Relaxed structures from a DFT study of P substituting for Ni at the Σ7 (321)[-111] symmetric tilt grain boundary in CsCl-type NiAl

They can include metastable forms and reference structures, such as a clean host or a free molecule. Learned potentials proposed many of the starting structures, and made any amorphous part.

A slab (Al102Ni101P), relaxed in r2SCAN with the first 30 atoms held:
204
Lattice="8.267 -6.1864 0 6.6136 6.1864 0 0 0 38.38" pbc="T T F"
Al 2.469 1.008 17.353
Al 7.429 1.008 17.353
Al 12.389 1.008 17.353
Ni 3.372 -1.266 17.664
Ni 8.333 -1.266 17.664
Ni 13.293 -1.266 17.664
Al 5.861 -1.213 17.665
Al 10.822 -1.213 17.665
Al 7.515 4.973 17.665
Ni 8.164 -5.253 17.869
Ni 4.858 0.933 17.869
Ni 9.818 0.933 17.869
Al 9.157 -3.253 18.703
Ni 6.627 -3.219 18.742
Al 5.85 2.933 18.703
Al 10.81 2.933 18.703
Ni 3.32 2.967 18.742
Ni 8.281 2.967 18.742
Ni 4.914 -1.077 19.807
Ni 9.875 -1.077 19.807
Al 2.439 -1.022 19.806
Al 7.399 -1.022 19.806
Al 12.36 -1.022 19.806
Ni 6.568 5.109 19.807
Al 7.417 -4.951 20.29
Al 4.11 1.235 20.29
Al 9.071 1.235 20.29
Ni 1.628 1.28 20.394
Ni 6.588 1.28 20.394
Ni 11.548 1.28 20.394
Al 2.545 0.944 6.488
Al 7.506 0.944 6.488
Al 12.466 0.944 6.488
Ni 8.287 -5.303 6.647
Ni 4.98 0.884 6.647
Ni 9.94 0.883 6.647
Al 5.887 -1.257 7.114
Al 10.848 -1.257 7.114
Al 7.541 4.93 7.115
Ni 3.402 -1.179 7.312
Ni 8.362 -1.179 7.312
Ni 13.323 -1.179 7.312
Al 9.188 -3.422 7.82
Al 5.881 2.765 7.821
Al 10.842 2.765 7.82
Ni 6.739 -3.413 7.937
Ni 3.432 2.774 7.938
Ni 8.393 2.774 7.938
Al 4.208 0.541 8.791
Al 9.168 0.541 8.791
Al 14.128 0.541 8.791
Ni 1.719 0.554 8.776
Ni 6.679 0.553 8.776
Ni 11.639 0.553 8.776
Al 2.57 -1.676 9.488
Ni 5.059 -1.708 9.464
Al 7.53 -1.677 9.488
Ni 10.019 -1.708 9.463
Al 12.491 -1.677 9.488
Ni 6.712 4.479 9.464
Al 5.895 -3.88 10.235
Al 2.588 2.307 10.235
Al 7.548 2.307 10.235
Ni 8.39 -3.879 10.258
Ni 5.083 2.308 10.258
Ni 10.043 2.308 10.258
Al 0.907 0.08 11.031
Ni 3.384 0.081 11.032
Al 5.867 0.08 11.031
Ni 8.344 0.081 11.032
Al 10.827 0.08 11.031
Ni 13.304 0.081 11.032
Al 4.228 -2.114 11.799
Ni 6.704 -2.129 11.773
Al 9.188 -2.114 11.799
Ni 11.664 -2.129 11.773
Al 5.881 4.073 11.799
Ni 8.357 4.058 11.773
Ni 9.998 -4.316 12.545
Ni 6.692 1.871 12.544
Ni 11.652 1.871 12.544
Al 7.526 -4.33 12.554
Al 4.22 1.857 12.554
Al 9.18 1.857 12.554
Al 2.591 -0.36 13.29
Al 7.551 -0.36 13.29
Al 12.512 -0.36 13.29
Ni 5.079 -0.336 13.336
Ni 10.039 -0.336 13.335
Ni 6.733 5.85 13.336
Al 5.884 -2.558 14.078
Ni 8.364 -2.601 14.128
Al 10.844 -2.557 14.078
Ni 5.058 3.585 14.128
Al 7.538 3.629 14.078
Ni 10.018 3.585 14.127
Ni 6.634 -4.76 14.835
Ni 3.327 1.427 14.835
Ni 8.287 1.427 14.834
Al 9.156 -4.796 14.897
Al 5.849 1.391 14.897
Al 10.809 1.391 14.896
Ni 1.854 -0.79 15.54
Ni 6.814 -0.79 15.54
Ni 11.774 -0.791 15.539
Al 4.277 -0.73 15.575
Al 9.237 -0.729 15.575
Al 5.93 5.457 15.575
Ni 5.026 -3.039 16.347
Ni 9.987 -3.038 16.346
Ni 6.68 3.148 16.346
Al 7.508 -3.149 16.428
Al 4.201 3.037 16.428
Al 9.161 3.037 16.428
Al 4.007 -2.751 21.326
Ni 6.447 -2.781 21.26
Al 8.967 -2.751 21.33
Ni 11.404 -2.78 21.261
Al 5.66 3.438 21.325
Ni 8.095 3.407 21.258
Al 0.785 -0.5 21.992
Ni 3.282 -0.477 21.964
Al 5.746 -0.504 21.993
Ni 8.241 -0.481 21.969
Al 10.704 -0.501 21.994
Ni 13.201 -0.478 21.968
Ni 8.152 -4.516 22.731
Ni 4.845 1.67 22.714
Ni 9.802 1.672 22.729
Al 2.379 1.671 22.755
Al 7.339 1.668 22.752
Al 12.3 1.668 22.753
Ni 4.887 -2.285 23.538
Al 7.351 -2.287 23.519
Ni 9.846 -2.284 23.549
Al 12.309 -2.289 23.512
Ni 6.542 3.904 23.54
Al 9.003 3.903 23.51
Ni 1.586 -0.079 24.285
Al 4.055 -0.076 24.288
Ni 6.537 -0.084 24.294
Al 9.016 -0.078 24.298
Ni 11.507 -0.09 24.294
Al 13.979 -0.077 24.297
Al 5.688 2.12 25.025
Ni 8.173 2.133 25.049
Al 10.65 2.119 25.032
Ni 6.521 -4.066 25.051
Al 9.001 -4.065 25.053
Ni 3.21 2.131 25.058
Al 5.706 -1.852 25.825
Ni 3.22 -1.845 25.802
Ni 8.192 -1.85 25.82
Al 10.665 -1.849 25.846
Ni 4.876 4.332 25.8
Al 7.363 4.35 25.836
Ni 8.173 -5.824 26.616
Al 2.391 0.365 26.581
Ni 4.876 0.351 26.598
Al 7.361 0.363 26.583
Ni 9.83 0.371 26.61
Al 12.313 0.355 26.599
Al 7.325 -3.626 27.332
Al 4.031 2.569 27.336
Ni 6.501 2.562 27.298
Al 8.985 2.582 27.337
Ni 11.447 2.559 27.315
Ni 9.805 -3.627 27.381
Al 4.051 -1.403 28.119
Ni 6.542 -1.395 28.127
Al 9.019 -1.388 28.135
Al 5.693 4.77 28.105
Ni 11.5 -1.405 28.159
Ni 8.2 4.833 28.166
Al 9.015 -5.364 28.938
Ni 3.259 0.778 28.862
Al 5.708 0.808 28.868
Ni 8.193 0.785 28.906
Al 10.661 0.812 28.898
Ni 13.168 0.762 28.928
Al 7.32 3.015 29.547
Al 5.654 -3.167 29.558
Al 10.617 -3.21 29.645
Ni 8.118 -3.113 29.56
Ni 4.81 3.013 29.614
Ni 9.786 3.059 29.591
Ni 9.859 -0.955 30.438
Ni 4.866 -0.931 30.425
Ni 6.499 5.187 30.352
Al 7.329 -0.932 30.544
Al 12.305 -0.946 30.578
Al 2.328 -0.81 30.631
Ni 6.559 1.316 31.044
Ni 11.507 1.305 31.067
Al 7.442 -4.995 31.241
Al 4.121 1.214 31.235
Al 9.033 1.224 31.258
Ni 6.476 -2.87 31.687
Ni 8.121 3.383 31.677
Ni 11.446 -2.857 31.801
Al 8.953 -2.766 31.847
Al 4.018 -2.747 31.867
Al 5.707 3.445 31.887
P 2.031 1.528 32.462
